Relaxed structures: Cu3Sn with Sb on 2 of 10 Sn sites

The cell and atoms relaxed within their starting symmetry. The learned potential PET-MAD chose the sites of any additives.

The crystal (Cu30Sb2Sn8), relaxed in r2SCAN:
{"group": "Amm2", "cell": {"a": 4.29, "b": 5.446, "c": 48.317}, "sites": [["Cu", "2a", 0, 0, 0.5705], ["Cu", "2a", 0, 0, 0.6701], ["Cu", "2a", 0, 0, 0.7698], ["Cu", "2a", 0, 0, 0.8687], ["Cu", "2a", 0, 0, 0.9714], ["Cu", "2b", 0.5, 0, 0.0314], ["Cu", "2b", 0.5, 0, 0.13], ["Cu", "2b", 0.5, 0, 0.2299], ["Cu", "2b", 0.5, 0, 0.3289], ["Cu", "2b", 0.5, 0, 0.4285], ["Cu", "4d", 0, 0.2388, 0.0167], ["Cu", "4d", 0, 0.2468, 0.315], ["Cu", "4d", 0, 0.2469, 0.4141], ["Cu", "4d", 0, 0.2473, 0.2153], ["Cu", "4d", 0, 0.2484, 0.1161], ["Cu", "4e", 0.5, 0.2372, 0.9859], ["Cu", "4e", 0.5, 0.2458, 0.585], ["Cu", "4e", 0.5, 0.2466, 0.8835], ["Cu", "4e", 0.5, 0.2473, 0.6847], ["Cu", "4e", 0.5, 0.2474, 0.7839], ["Sb", "2a", 0, 0, 0.466], ["Sb", "2b", 0.5, 0, 0.9336], ["Sn", "2a", 0, 0, 0.0672], ["Sn", "2a", 0, 0, 0.166], ["Sn", "2a", 0, 0, 0.2654], ["Sn", "2a", 0, 0, 0.3648], ["Sn", "2b", 0.5, 0, 0.5353], ["Sn", "2b", 0.5, 0, 0.6347], ["Sn", "2b", 0.5, 0, 0.7341], ["Sn", "2b", 0.5, 0, 0.8333]]}
